Relaxed point defects in AgAl5S8 (R-3m)

Each is one defect in a periodic cell, named by the atoms that it adds and removes. Nearby atoms may have rearranged, and its site needn't be the most stable one. Unless it was free, the lattice is the bulk crystal's, which may come from another functional.

One S vacancy (Ag6Al30S47, charge +2), relaxed in r2SCAN+rVV10:
83
Lattice="-10.6792 -6.1656 0 -10.6792 6.1656 0 -3.5597 -2.0552 -11.7129" pbc="T T T"
Al -12.415 -5.159 -11.705
Al -16.008 -5.128 -11.707
Al -14.237 -2.069 -11.703
Al -16.007 1.041 -11.708
Al -8.908 1.008 -11.708
S -17.825 -4.289 -10.394
S -22.767 -0.981 -10.354
S -12.617 -0.964 -10.37
S -15.865 -0.916 -10.397
S -8.723 -0.949 -10.401
S -5.473 -0.92 -10.378
S -14.222 1.87 -10.393
S -10.529 -4.441 -10.348
S -14.193 -4.137 -10.307
S -17.806 2.039 -10.339
S -10.675 2.068 -10.342
Ag -10.652 -2.13 -9.458
Ag -14.144 4.15 -9.475
Ag -17.667 -2.118 -9.378
Al -14.232 0.008 -9.006
Al -7.121 -0.002 -9.013
Al -10.851 -6.059 -8.737
Al -14.293 -4.075 -8.089
Al -7.124 -4.101 -8.103
Al -10.696 2.054 -8.105
S -16.147 -5.184 -7.335
S -12.417 -5.159 -7.272
S -21.339 -1.918 -7.337
S -14.253 -1.921 -7.32
S -7.123 -1.936 -7.337
S -19.685 0.939 -7.331
S -15.929 0.981 -7.33
S -12.566 0.969 -7.328
S -8.819 0.971 -7.346
S -10.682 -2.073 -6.996
S -17.828 -2.034 -6.984
S -3.554 -2.049 -7.008
Al -16.02 -1.014 -5.856
Al -8.907 -1.022 -5.873
Al -5.341 -1.025 -5.873
Al -14.245 2.058 -5.87
Al -7.147 2.056 -5.873
Al -10.669 -4.077 -5.79
Al -19.583 -1.032 -5.816
Al -12.45 -1.024 -5.843
Al -1.812 -1.044 -5.807
S -7.125 0.003 -4.753
S -10.694 -6.16 -4.731
S -14.238 0.011 -4.723
S -16.131 -3.009 -4.382
S -12.347 -3.013 -4.362
S -8.981 -3.027 -4.359
S -5.227 -3.014 -4.38
S -17.8 -0.119 -4.369
S -10.669 -0.136 -4.377
S -3.569 -0.109 -4.394
S -12.568 3.133 -4.373
S -8.802 3.133 -4.396
Al -14.24 -4.099 -3.629
Al -10.676 2.037 -3.627
Al -17.774 2.051 -3.615
Al -17.789 -2.067 -2.723
Al -10.659 -2.06 -2.668
Al -14.245 4.104 -2.723
Ag -10.785 -6.113 -2.323
Ag -14.247 -0.014 -2.293
Ag -7.223 0.048 -2.349
S -14.225 -4.076 -1.396
S -19.533 -1.194 -1.429
S -5.179 -0.983 -1.424
S -10.698 2.026 -1.394
S -10.641 -3.932 -1.283
S -16.202 -1.083 -1.262
S -12.289 -1.121 -1.315
S -9.033 -1.143 -1.276
S -1.966 -1.135 -1.326
S -17.733 2.022 -1.343
S -14.283 2.234 -1.27
S -7.119 2.255 -1.328
Al -5.309 -2.833 -0.181
Al -18.003 -0.149 -0.184
Al -3.525 0.047 -0.014
Al -8.922 3.03 -0.01

One S vacancy (Ag6Al30S47, charge -2), loosely relaxed in r2SCAN+rVV10:
83
Lattice="-10.6792 -6.1656 0 -10.6792 6.1656 0 -3.5597 -2.0552 -11.7129" pbc="T T T"
Al -15.992 -5.198 -11.688
Al -12.482 -5.2 -11.677
Al -7.065 -2.057 -11.693
Al -21.423 -2.044 -11.677
Al -15.994 1.078 -11.696
Al -12.497 1.082 -11.69
S -17.776 -4.329 -10.408
S -10.69 -4.313 -10.418
S -19.759 -0.934 -10.42
S -15.846 -0.898 -10.416
S -12.638 -0.896 -10.409
S -8.705 -0.941 -10.416
S -12.406 -7.163 -10.319
S -14.245 -4.09 -10.325
S -7.136 -4.121 -10.326
S -5.381 -1.013 -10.335
S -14.246 2.014 -10.339
S -10.665 2.039 -10.323
Ag -17.791 -2.057 -9.471
Ag -10.68 -2.047 -9.471
Al -21.404 -0.028 -9.052
Al -7.043 -0.048 -9.051
Al -14.242 0.095 -9.053
Al -14.221 -4.075 -8.084
Al -7.147 -4.121 -8.082
Al -10.639 2.058 -8.081
Ag -14.222 4.117 -7.742
S -16.081 -5.216 -7.351
S -9.006 -5.197 -7.351
S -12.305 -5.06 -7.391
S -21.199 -1.956 -7.398
S -7.185 -1.952 -7.376
S -15.954 0.939 -7.371
S -12.565 1.02 -7.351
S -14.228 -1.904 -7.347
S -8.765 0.965 -7.348
S -17.757 -2.076 -7.012
S -10.685 -2.012 -7.012
Al -23.15 -1.042 -6.051
Al -10.678 -4.092 -5.892
Al -5.306 -1.141 -5.937
Al -19.556 -1.033 -5.894
Al -16 -1.032 -5.875
Al -12.466 -0.994 -5.871
Al -8.898 -1.008 -5.878
Al -7.094 2.035 -5.869
Al -14.316 2.145 -5.927
S -21.377 -0.013 -4.809
S -14.245 0.049 -4.759
S -7.081 -0.03 -4.761
S -3.57 -0.164 -4.459
S -12.606 3.148 -4.456
S -16.107 -3.037 -4.39
S -12.361 -3.018 -4.396
S -9.014 -3.027 -4.409
S -17.805 -0.124 -4.409
S -10.684 -0.099 -4.395
S -15.957 3.114 -4.362
S -8.792 3.136 -4.399
Al -14.236 -4.169 -3.681
Al -17.831 2.035 -3.651
Al -10.724 2.081 -3.683
Al -17.813 -2.064 -2.702
Al -10.694 -2.066 -2.702
Al -3.559 -2.05 -2.732
Ag -10.692 -6.173 -2.384
Ag -14.262 -0.011 -2.31
Ag -7.143 -0.015 -2.313
S -14.218 -4.135 -1.424
S -7.154 -4.129 -1.4
S -10.688 2.086 -1.425
S -10.68 -3.948 -1.338
S -19.436 -1.108 -1.34
S -16.209 -1.121 -1.317
S -12.309 -1.14 -1.323
S -9.075 -1.145 -1.316
S -5.164 -1.113 -1.336
S -1.937 -1.116 -1.347
S -7.142 2.24 -1.324
S -14.225 2.253 -1.339
Al -5.351 -3.089 -0.042
Al -10.687 0.013 -0.032
Al -5.334 3.07 -0.031

One S vacancy (Ag6Al30S47, charge -1, atomic moments summing to 0.4 μB), relaxed in r2SCAN+rVV10:
83
Lattice="-10.6792 -6.1656 0 -10.6792 6.1656 0 -3.5597 -2.0552 -11.7129" pbc="T T T"
Al -15.991 -5.195 -11.687
Al -12.483 -5.193 -11.682
Al -7.062 -2.056 -11.696
Al -21.418 -2.048 -11.683
Al -15.992 1.079 -11.697
Al -12.495 1.081 -11.689
S -17.776 -4.325 -10.407
S -10.692 -4.313 -10.416
S -19.76 -0.936 -10.418
S -15.849 -0.898 -10.415
S -12.634 -0.898 -10.407
S -8.704 -0.944 -10.415
S -12.405 -7.163 -10.329
S -14.243 -4.089 -10.334
S -7.136 -4.12 -10.34
S -5.378 -1.012 -10.335
S -14.245 2.018 -10.338
S -10.664 2.041 -10.334
Ag -17.79 -2.055 -9.465
Ag -10.677 -2.046 -9.465
Al -10.73 -6.195 -9.069
Al -7.045 -0.047 -9.067
Al -14.243 0.094 -9.069
Al -14.23 -4.081 -8.105
Al -7.137 -4.116 -8.11
Al -10.649 2.053 -8.106
Ag -3.567 -2.06 -7.764
S -16.096 -5.207 -7.352
S -9 -5.195 -7.353
S -12.328 -5.107 -7.38
S -21.255 -1.955 -7.385
S -7.167 -1.95 -7.365
S -15.94 0.957 -7.36
S -12.564 1.004 -7.352
S -14.234 -1.916 -7.346
S -8.78 0.965 -7.346
S -17.771 -2.066 -7.013
S -10.685 -2.028 -7.012
Al -23.15 -1.042 -6.002
Al -10.676 -4.099 -5.889
Al -5.31 -1.109 -5.937
Al -19.563 -1.028 -5.891
Al -16.002 -1.035 -5.873
Al -12.468 -1.01 -5.87
Al -8.903 -1.01 -5.875
Al -7.108 2.042 -5.871
Al -14.287 2.129 -5.928
S -21.372 -0.01 -4.795
S -14.242 0.044 -4.76
S -7.086 -0.024 -4.762
S -3.566 -0.156 -4.459
S -12.592 3.15 -4.454
S -16.112 -3.035 -4.394
S -12.361 -3.026 -4.401
S -9.009 -3.023 -4.404
S -17.801 -0.125 -4.406
S -10.685 -0.104 -4.395
S -15.942 3.123 -4.402
S -8.799 3.139 -4.403
Al -14.236 -4.157 -3.655
Al -10.712 2.075 -3.653
Al -17.819 2.04 -3.636
Al -17.808 -2.065 -2.69
Al -10.691 -2.062 -2.69
Al -3.56 -2.053 -2.723
Ag -10.689 -6.172 -2.373
Ag -14.258 -0.01 -2.313
Ag -7.138 -0.013 -2.315
S -14.218 -4.133 -1.412
S -7.143 -4.122 -1.398
S -1.937 -1.117 -1.352
S -10.686 2.085 -1.41
S -10.678 -3.945 -1.341
S -19.433 -1.11 -1.343
S -16.202 -1.12 -1.32
S -12.308 -1.138 -1.324
S -9.071 -1.139 -1.32
S -5.164 -1.112 -1.341
S -7.14 2.239 -1.324
S -14.224 2.251 -1.344
Al -16.013 -3.095 -0.029
Al -5.347 -3.087 -0.042
Al -10.686 0.012 -0.028

One Al vacancy (Ag6Al29S48, charge -3), loosely relaxed in r2SCAN+rVV10:
83
Lattice="-10.6792 -6.1656 0 -10.6792 6.1656 0 -3.5597 -2.0552 -11.7129" pbc="T T T"
S -17.781 -4.316 -10.4
S -5.513 -0.952 -10.405
S -15.843 -0.936 -10.408
S -12.629 -0.909 -10.4
S -8.732 -0.921 -10.409
S -14.26 1.868 -10.404
S -12.28 -7.09 -10.346
S -10.67 -4.286 -10.347
S -14.225 -4.118 -10.313
S -7.133 -4.119 -10.314
S -19.728 -0.931 -10.347
S -10.678 2.07 -10.312
Ag -17.77 -2.07 -9.444
Ag -3.557 -2.053 -9.447
Ag -10.678 -2.021 -9.444
Al -10.658 -6.152 -8.981
Al -14.249 0.013 -9.002
Al -7.114 -0.014 -9.002
Al -14.241 -4.111 -8.087
Al -7.12 -4.111 -8.082
Al -10.681 2.054 -8.087
S -16.112 -5.228 -7.33
S -12.343 -5.171 -7.308
S -8.991 -5.191 -7.3
S -21.329 -1.938 -7.307
S -14.267 -1.933 -7.329
S -7.124 -1.945 -7.325
S -8.807 0.942 -7.33
S -15.925 0.968 -7.324
S -12.584 0.992 -7.33
S -17.799 -2.107 -7.018
S -10.724 -2.03 -7.017
S -3.524 -2.034 -7.017
Al -12.432 -7.177 -5.864
Al -12.488 -1.01 -5.869
Al -7.119 2.021 -5.869
Al -10.619 -4.033 -5.766
Al -8.94 -1.116 -5.771
Al -5.306 -1.124 -5.771
Al -19.481 -1.015 -5.766
Al -16.117 -1.019 -5.771
Al -14.305 2.132 -5.771
S -10.664 -6.158 -4.722
S -14.253 0.007 -4.731
S -7.119 -0.015 -4.731
S -16.112 -3.077 -4.394
S -12.398 -3.001 -4.389
S -9.072 -2.977 -4.36
S -5.176 -2.988 -4.364
S -17.794 -0.202 -4.358
S -10.721 -0.085 -4.395
S -3.524 -0.092 -4.392
S -8.798 3.094 -4.389
S -12.522 3.16 -4.391
Al -14.234 -4.112 -3.643
Al -10.679 2.059 -3.643
Al -10.596 -2.105 -2.751
Al -3.649 -2.107 -2.76
Al -17.799 -1.96 -2.752
Ag -21.402 -0.027 -2.284
Ag -14.214 -0.031 -2.293
Ag -7.133 0.036 -2.293
S -14.234 -4.111 -1.407
S -7.11 -4.105 -1.416
S -1.995 -1.152 -1.357
S -12.251 -1.147 -1.355
S -10.678 2.06 -1.407
S -7.119 2.293 -1.355
S -10.661 -3.941 -1.311
S -19.421 -1.098 -1.311
S -16.175 -1.106 -1.305
S -9.046 -1.123 -1.305
S -5.197 -1.122 -1.32
S -14.25 2.225 -1.32
Al -8.767 -3.151 -0.076
Al -5.455 -3.149 -0.078
Al -17.791 0.148 -0.076
Al -16.027 -3.059 -0.008
Al -12.425 -3.091 -0.008
Al -10.663 -0.02 -0.007
Al -3.578 -0.027 -0.013
Al -12.492 3.081 -0.013
Al -8.89 3.116 -0.009

One interstitial S atom (Ag6Al30S49, charge -2), loosely relaxed in r2SCAN+rVV10:
85
Lattice="-10.6792 -6.1656 0 -10.6792 6.1656 0 -3.5597 -2.0552 -11.7129" pbc="T T T"
Al -14.304 -2.063 -11.689
Al -8.94 0.977 -11.69
S -12.398 -7.157 -10.583
S -19.814 -0.998 -10.55
S -10.772 -4.331 -10.548
S -17.842 -4.323 -10.378
S -7.147 -4.127 -10.357
S -12.669 -0.957 -10.374
S -8.76 -0.977 -10.405
S -15.908 -0.934 -10.403
S -5.528 -0.947 -10.43
S -14.263 1.852 -10.429
S -14.295 -4.132 -10.349
S -10.725 2.016 -10.349
Ag -10.71 -2.135 -9.456
Ag -3.595 -2.075 -9.447
Ag -17.885 -2.042 -9.448
Al -21.521 -0.099 -9.204
Al -14.28 0.003 -9.02
Al -7.135 -0.031 -9.022
Al -14.264 -4.162 -8.113
Al -7.173 -4.139 -8.079
Al -10.738 2.06 -8.113
S -9.261 -5.342 -7.87
S -12.425 -5.251 -7.453
S -21.447 -1.97 -7.457
S -16.169 -5.164 -7.357
S -7.115 -1.838 -7.43
S -15.835 0.922 -7.426
S -12.56 0.914 -7.356
S -14.233 -1.981 -7.347
S -8.832 0.999 -7.345
S -10.617 -2.085 -7.006
S -3.566 -2.06 -7.034
S -17.801 -1.982 -6.999
Al -23.08 -0.996 -6.004
S -7.724 -4.447 -5.889
Al -10.121 -4.066 -5.911
Al -12.463 -1.102 -5.866
Al -5.328 -1.004 -5.908
Al -19.242 -0.517 -5.928
Al -14.215 2.051 -5.906
Al -7.19 2.09 -5.858
Al -15.968 -1.082 -5.828
Al -8.917 -0.96 -5.83
S -21.22 0.07 -4.866
S -14.206 0.004 -4.747
S -7.096 0.023 -4.748
S -16.095 -3.107 -4.425
S -12.374 -2.995 -4.386
S -5.157 -2.979 -4.386
S -10.738 -0.06 -4.426
S -3.5 -0.109 -4.44
S -8.779 3.093 -4.372
S -12.521 3.187 -4.444
S -9.118 -2.751 -4.123
S -17.619 -0.352 -4.124
Al -17.779 2.064 -3.75
Al -14.201 -4.114 -3.663
Al -10.663 2.082 -3.66
Al -14.222 4.118 -2.768
Al -17.814 -2.192 -2.701
Al -10.797 -1.995 -2.697
Ag -10.669 -6.16 -2.413
Ag -7.175 -0.081 -2.32
Ag -14.339 -0.01 -2.318
S -7.158 -4.133 -1.508
S -14.271 -4.138 -1.419
S -10.765 -3.92 -1.381
S -19.456 -1.198 -1.38
S -5.177 -1.129 -1.381
S -1.937 -1.119 -1.37
S -10.721 2.041 -1.415
S -14.246 2.245 -1.381
S -16.192 -1.236 -1.322
S -12.387 -1.102 -1.3
S -9.162 -1.069 -1.316
S -7.148 2.153 -1.299
Al -8.965 -3.09 -0.128
Al -5.386 -3.109 -0.086
Al -17.839 -0.052 -0.129
Al -12.512 -3.094 -0.02
Al -3.574 -0.025 -0.033
Al -8.934 3.042 -0.017
Al -12.488 3.082 -0.031

S in place of one Ag atom (Ag5Al30S49, charge +3), loosely relaxed in r2SCAN+rVV10:
84
Lattice="-10.6792 -6.1656 0 -10.6792 6.1656 0 -3.5597 -2.0552 -11.7129" pbc="T T T"
Al -8.964 -5.171 -11.711
S -5.418 -1.081 -10.432
S -22.994 -0.957 -10.401
S -8.606 -0.962 -10.364
S -15.817 -0.803 -10.362
S -14.311 2.04 -10.427
S -17.682 -4.394 -10.349
S -10.751 -4.356 -10.338
S -14.237 -4.088 -10.329
S -7.168 -4.14 -10.344
S -19.834 -0.96 -10.341
S -12.652 -0.779 -10.349
S -10.652 2.04 -10.333
S -14.37 4.033 -9.88
Ag -17.772 -2.047 -9.53
Ag -10.663 -2.021 -9.528
Al -10.652 -6.144 -8.832
Al -14.238 -0.038 -8.809
Al -7.148 0.022 -8.816
Al -14.229 -4.122 -8.095
Al -7.127 -4.114 -8.104
Al -10.682 2.071 -8.098
S -16.103 -5.216 -7.322
S -12.363 -5.201 -7.295
S -8.993 -5.191 -7.302
S -21.364 -1.94 -7.295
S -14.233 -1.95 -7.323
S -7.1 -1.946 -7.323
S -15.913 0.991 -7.323
S -12.566 0.992 -7.322
S -8.805 0.978 -7.323
S -17.797 -2.055 -7.02
S -10.679 -2.054 -7.018
S -14.214 4.123 -6.926
Al -16.034 -1.023 -5.852
Al -8.903 -1.044 -5.85
Al -17.786 -4.094 -5.85
Al -10.684 -4.091 -5.829
Al -19.564 -1.042 -5.831
Al -12.437 -1.027 -5.846
Al -5.306 -1.038 -5.82
Al -1.791 -1.035 -5.785
Al -14.225 2.087 -5.823
S -14.234 0.002 -4.757
S -7.114 0.002 -4.757
S -10.667 -6.16 -4.71
S -16.106 -3.021 -4.389
S -12.347 -3.003 -4.371
S -9.007 -3.01 -4.37
S -17.788 -0.13 -4.373
S -10.669 -0.108 -4.385
S -15.934 3.13 -4.373
S -8.773 3.139 -4.373
S -3.568 -0.111 -4.344
S -12.558 3.13 -4.344
Al -14.223 -4.104 -3.621
Al -7.134 -4.119 -3.622
Al -10.664 2.065 -3.62
Al -17.746 -2.08 -2.726
Al -10.673 -2.001 -2.72
Al -14.309 4.068 -2.733
Ag -14.261 -0.028 -2.359
Ag -7.156 -0.013 -2.359
Ag -21.377 -0.012 -2.267
S -14.189 -4.129 -1.367
S -7.162 -4.136 -1.375
S -19.4 -1.138 -1.351
S -10.67 2.109 -1.365
S -12.665 5.016 -1.37
S -10.684 -3.906 -1.344
S -16.14 -1.152 -1.31
S -5.255 -1.168 -1.341
S -9.067 -1.073 -1.305
S -12.287 -1.036 -1.336
S -14.321 2.196 -1.34
S -7.036 2.204 -1.342
Al -12.417 -2.979 -0.108
Al -8.932 -3.034 -0.052
Al -17.77 -0.06 -0.058
Al -3.635 -0.101 -0.11
Al -12.587 3.064 -0.112
Al -8.778 3.064 -0.116
Al -15.958 -3.099 0
Al -10.666 0.058 -0.001

S in place of one Ag atom (Ag5Al30S49, charge +1), loosely relaxed in r2SCAN+rVV10:
84
Lattice="-10.6792 -6.1656 0 -10.6792 6.1656 0 -3.5597 -2.0552 -11.7129" pbc="T T T"
Al -19.618 0.992 -11.7
Al -15.982 1.022 -11.672
Al -12.497 1.02 -11.681
S -5.394 -0.879 -10.475
S -12.428 -7.064 -10.426
S -17.775 -4.275 -10.395
S -10.714 -4.297 -10.38
S -14.242 -4.052 -10.358
S -19.929 -0.975 -10.364
S -8.564 -0.963 -10.384
S -15.861 -0.937 -10.376
S -12.605 -0.935 -10.373
S -14.237 1.935 -10.385
S -17.815 2.022 -10.319
S -10.672 2.019 -10.323
S -14.274 -7.333 -9.466
Ag -17.878 -1.985 -9.469
Ag -10.584 -2.005 -9.48
Al -14.234 0.061 -9.051
Al -10.727 -6.096 -8.91
Al -7.076 0.084 -8.938
Al -14.235 -4.133 -8.121
Al -17.783 2.044 -8.086
Al -10.694 2.05 -8.088
S -16.112 -5.215 -7.331
S -12.364 -5.218 -7.314
S -14.236 -1.964 -7.345
S -21.384 -1.947 -7.314
S -7.077 -1.944 -7.341
S -15.915 0.947 -7.325
S -12.558 0.944 -7.329
S -19.678 0.952 -7.327
S -8.793 0.959 -7.346
S -17.809 -2.078 -7.008
S -10.66 -2.087 -7.018
S -14.217 4.035 -6.884
Al -16.011 -1.06 -5.889
Al -12.458 -1.063 -5.903
Al -8.886 -1.054 -5.879
Al -7.117 2.041 -5.857
Al -10.669 -4.124 -5.846
Al -19.575 -1.054 -5.847
Al -5.315 -1.085 -5.814
Al -14.232 2.002 -5.821
Al -12.466 5.079 -5.784
S -14.231 -0.052 -4.739
S -21.352 -0.019 -4.713
S -7.109 -0.022 -4.746
S -16.116 -3.054 -4.389
S -12.347 -3.037 -4.399
S -8.993 -3.04 -4.393
S -17.796 -0.156 -4.385
S -10.666 -0.141 -4.419
S -3.561 -0.141 -4.352
S -8.786 3.109 -4.385
S -15.932 3.09 -4.346
S -12.554 3.087 -4.335
Al -14.223 -4.129 -3.628
Al -17.819 2.009 -3.612
Al -10.662 2.015 -3.616
Al -17.79 -2.112 -2.709
Al -10.677 -2.022 -2.744
Al -14.258 4.034 -2.685
Ag -10.695 -6.142 -2.266
Ag -14.271 0.024 -2.326
Ag -7.116 0.03 -2.33
S -14.203 -4.14 -1.382
S -10.684 -3.88 -1.352
S -19.427 -1.16 -1.356
S -12.29 -1.057 -1.378
S -9.063 -1.076 -1.362
S -17.847 2.009 -1.365
S -10.671 2.053 -1.391
S -16.152 -1.168 -1.347
S -5.227 -1.175 -1.345
S -14.254 2.212 -1.261
S -7.109 2.224 -1.284
S -12.625 5.002 -1.344
Al -12.456 -2.956 -0.077
Al -8.919 -2.979 -0.057
Al -17.788 -0.127 -0.09
Al -3.592 -0.123 -0.1
Al -10.672 0.04 -0.008
Al -5.309 3.058 -0.002

S in place of one Al atom (Ag6Al29S49, charge +1), loosely relaxed in r2SCAN+rVV10:
84
Lattice="-10.6792 -6.1656 0 -10.6792 6.1656 0 -3.5597 -2.0552 -11.7129" pbc="T T T"
Al -8.962 -5.175 -11.608
Al -7.117 -1.987 -11.61
Al -15.957 0.994 -11.61
S -12.289 -7.095 -10.403
S -17.799 -4.307 -10.401
S -10.701 -4.283 -10.386
S -19.74 -0.961 -10.386
S -15.854 -0.955 -10.392
S -12.629 -0.93 -10.401
S -8.754 -0.922 -10.393
S -5.473 -0.93 -10.387
S -14.22 1.892 -10.387
S -14.24 -4.113 -10.331
S -17.801 2.052 -10.315
S -10.681 2.054 -10.33
Ag -17.787 -2.076 -9.415
Ag -10.692 -2.035 -9.415
Ag -3.524 -2.034 -9.381
Al -10.687 -6.17 -8.997
Al -14.229 0.003 -9.001
Al -7.112 0.007 -9.001
Al -14.241 -4.119 -8.091
Al -7.115 -4.109 -8.059
Al -10.688 2.058 -8.091
S -16.132 -5.203 -7.345
S -12.349 -5.202 -7.344
S -9.005 -5.199 -7.336
S -21.359 -1.928 -7.343
S -14.241 -1.941 -7.336
S -7.122 -1.925 -7.348
S -15.907 0.959 -7.348
S -12.573 0.962 -7.345
S -8.802 0.969 -7.337
S -17.802 -2.057 -6.998
S -10.681 -2.057 -6.998
S -3.563 -2.057 -6.968
Al -17.795 -4.11 -5.869
Al -10.69 -4.109 -5.866
Al -19.583 -1.038 -5.866
Al -16.024 -1.027 -5.867
Al -12.456 -1.024 -5.869
Al -8.9 -1.032 -5.867
Al -5.33 -1.031 -5.826
Al -1.792 -1.034 -5.825
Al -14.237 2.065 -5.825
S -10.675 -6.163 -4.73
S -14.238 -0.006 -4.731
S -7.124 0.003 -4.73
S -5.319 -3.071 -4.461
S -3.563 -0.022 -4.459
S -12.479 3.09 -4.46
S -16.13 -3.005 -4.39
S -12.351 -3.004 -4.391
S -9.022 -3.028 -4.392
S -17.812 -0.134 -4.392
S -10.666 -0.136 -4.39
S -8.776 3.136 -4.391
Al -14.24 -4.082 -3.659
Al -7.143 -4.125 -3.66
Al -10.655 2.039 -3.66
Al -17.803 -2.06 -2.733
Al -10.684 -2.06 -2.733
S -14.246 4.104 -2.445
Ag -21.407 -0.031 -2.29
Ag -14.251 0.023 -2.29
Ag -7.103 -0.026 -2.289
S -14.237 -4.12 -1.405
S -7.111 -4.106 -1.405
S -10.686 2.061 -1.406
S -10.699 -3.932 -1.342
S -19.432 -1.136 -1.342
S -16.195 -1.105 -1.336
S -12.291 -1.102 -1.34
S -9.055 -1.141 -1.336
S -5.148 -1.141 -1.295
S -7.1 2.235 -1.34
S -14.24 2.275 -1.297
S -12.661 5.02 -1.29
Al -16.013 -3.066 -0.016
Al -12.463 -3.067 -0.015
Al -8.914 -3.099 -0.014
Al -17.82 -0.005 -0.014
Al -10.661 -0.004 -0.016
Al -8.887 3.071 -0.014

Ag in place of one S atom (Ag7Al30S47, charge +3), relaxed in r2SCAN+rVV10:
84
Lattice="-10.6792 -6.1656 0 -10.6792 6.1656 0 -3.5597 -2.0552 -11.7129" pbc="T T T"
Al -16.014 -5.148 -11.695
Al -12.441 -5.145 -11.688
Al -14.231 -2.055 -11.697
Al -7.109 -2 -11.711
Al -12.506 0.99 -11.709
Al -8.958 0.979 -11.708
Al -16.01 1.103 -11.711
Ag -18.17 -1.841 -11.488
S -17.849 -4.313 -10.377
S -15.863 -0.887 -10.384
S -12.636 -0.945 -10.354
S -8.749 -0.945 -10.382
S -5.499 -0.918 -10.356
S -14.241 1.89 -10.379
S -10.559 -4.423 -10.339
S -14.227 -4.122 -10.293
S -7.151 -4.119 -10.341
S -22.793 -0.964 -10.341
S -10.688 2.086 -10.342
Ag -3.486 -1.997 -9.465
Ag -10.68 -2.118 -9.448
Ag -17.266 -2.353 -9.075
Al -14.219 0.047 -8.962
Al -7.148 -0.039 -8.962
Al -10.864 -6.047 -8.733
Al -14.301 -4.076 -8.069
Al -7.146 -4.097 -8.099
Al -10.699 2.07 -8.1
S -16.173 -5.168 -7.318
S -12.426 -5.15 -7.263
S -21.357 -1.904 -7.329
S -14.279 -1.914 -7.316
S -7.147 -1.935 -7.321
S -19.704 0.946 -7.322
S -15.952 0.985 -7.332
S -12.572 0.99 -7.327
S -8.829 0.983 -7.329
S -10.693 -2.064 -6.992
S -3.578 -2.024 -7.007
S -17.856 -2.032 -6.865
Al -12.454 -1.021 -5.855
Al -8.933 -1.009 -5.857
Al -5.365 -1.014 -5.865
Al -14.266 2.093 -5.889
Al -10.693 -4.064 -5.785
Al -19.637 -1 -5.787
Al -16.043 -1.008 -5.822
Al -1.827 -1.031 -5.813
Al -7.161 2.048 -5.815
S -14.251 0.034 -4.782
S -10.731 -6.138 -4.714
S -7.147 -0.002 -4.731
S -12.369 -2.994 -4.351
S -5.246 -2.998 -4.375
S -10.698 -0.123 -4.367
S -3.59 -0.086 -4.396
S -8.85 3.14 -4.377
S -12.6 3.151 -4.372
S -16.145 -3 -4.342
S -9.006 -3.014 -4.348
S -17.83 -0.102 -4.341
Al -14.254 -4.083 -3.605
Al -7.118 -4.094 -3.601
Al -10.721 2.047 -3.61
Al -17.883 -2.081 -2.76
Al -3.597 -1.974 -2.772
Al -10.673 -2.057 -2.678
Ag -14.217 -0.029 -2.446
Ag -10.798 -6.098 -2.309
Ag -7.25 0.053 -2.332
S -14.247 -4.062 -1.372
S -19.567 -1.184 -1.418
S -5.202 -0.955 -1.423
S -10.732 2.039 -1.375
S -10.66 -3.919 -1.276
S -16.246 -1.093 -1.275
S -12.311 -1.114 -1.295
S -9.06 -1.136 -1.271
S -1.995 -1.107 -1.336
S -17.746 2.033 -1.325
S -14.296 2.282 -1.285
S -7.159 2.267 -1.331
Al -5.348 -2.793 -0.176
Al -18.05 -0.135 -0.172

Ag in place of one S atom (Ag7Al30S47, charge -1), loosely relaxed in r2SCAN+rVV10:
84
Lattice="-10.6792 -6.1656 0 -10.6792 6.1656 0 -3.5597 -2.0552 -11.7129" pbc="T T T"
Al -12.44 -5.16 -11.701
Al -19.568 -5.137 -11.71
Al -14.195 -2.048 -11.703
Al -12.439 0.994 -11.706
S -17.799 -4.29 -10.392
S -10.657 -4.325 -10.381
S -19.728 -0.951 -10.402
S -22.952 -0.946 -10.381
S -15.828 -0.925 -10.404
S -8.73 -0.939 -10.412
S -5.521 -0.93 -10.407
S -14.229 1.861 -10.406
S -14.232 -4.116 -10.304
S -12.588 -0.943 -10.337
S -17.783 2.041 -10.335
S -10.67 2.049 -10.299
Ag -3.567 -2.045 -9.495
Ag -10.636 -2.082 -9.42
Ag -17.762 -2.036 -9.433
Al -21.328 -0.027 -9.004
Al -14.221 0.012 -9.009
Al -7.142 0.008 -9.028
Al -14.258 -4.079 -8.077
Al -7.152 -4.115 -8.104
Al -10.697 2.064 -8.055
S -16.156 -5.169 -7.352
S -7.167 -1.932 -7.353
S -12.391 -5.194 -7.32
S -21.394 -1.939 -7.297
S -14.24 -1.905 -7.317
S -19.701 0.95 -7.313
S -15.933 1 -7.329
S -12.583 1.009 -7.289
S -8.812 0.975 -7.315
S -3.661 -1.997 -7.068
S -10.702 -2.072 -6.994
S -17.795 -2.028 -7.003
Al -17.765 -4.081 -5.86
Al -8.916 -1.066 -5.85
Al -16.017 -0.989 -5.852
Al -5.398 -1.002 -5.878
Al -10.717 -4.13 -5.842
Al -19.603 -1.074 -5.824
Al -12.434 -0.979 -5.825
Al -1.943 -0.973 -5.843
Al -14.366 2.176 -5.826
S -21.419 -0.043 -4.72
S -7.138 0.008 -4.738
S -14.233 0.067 -4.722
S -9.049 -3.093 -4.384
S -16.068 -2.966 -4.403
S -12.361 -3.016 -4.384
S -5.399 -2.996 -4.418
S -17.808 -0.124 -4.38
S -3.666 -0.012 -4.417
S -10.585 -0.259 -4.336
Ag -12.531 3.114 -4.274
S -8.614 3.144 -4.346
Al -10.482 1.962 -3.667
Al -14.245 -4.053 -3.639
Al -7.186 -4.14 -3.635
Al -3.657 -2.027 -2.793
Al -17.772 -2.067 -2.697
Al -10.652 -2.08 -2.689
Ag -21.353 -0.023 -2.284
Ag -14.224 -0.019 -2.289
Ag -7.142 -0.006 -2.308
S -14.226 -4.107 -1.406
S -17.792 2.037 -1.399
S -10.574 1.996 -1.365
S -14.224 2.248 -1.365
S -12.64 5.017 -1.373
S -10.67 -3.941 -1.305
S -9.035 -1.157 -1.292
S -19.401 -1.141 -1.318
S -16.17 -1.126 -1.317
S -12.267 -1.125 -1.318
S -5.194 -1.125 -1.327
S -7.083 2.23 -1.312
Al -12.41 3.056 -0.074
Al -12.458 -3.078 -0.006
Al -17.794 -0.019 0.001
Al -3.554 -0.014 -0.027
Al -15.996 3.063 -0.012
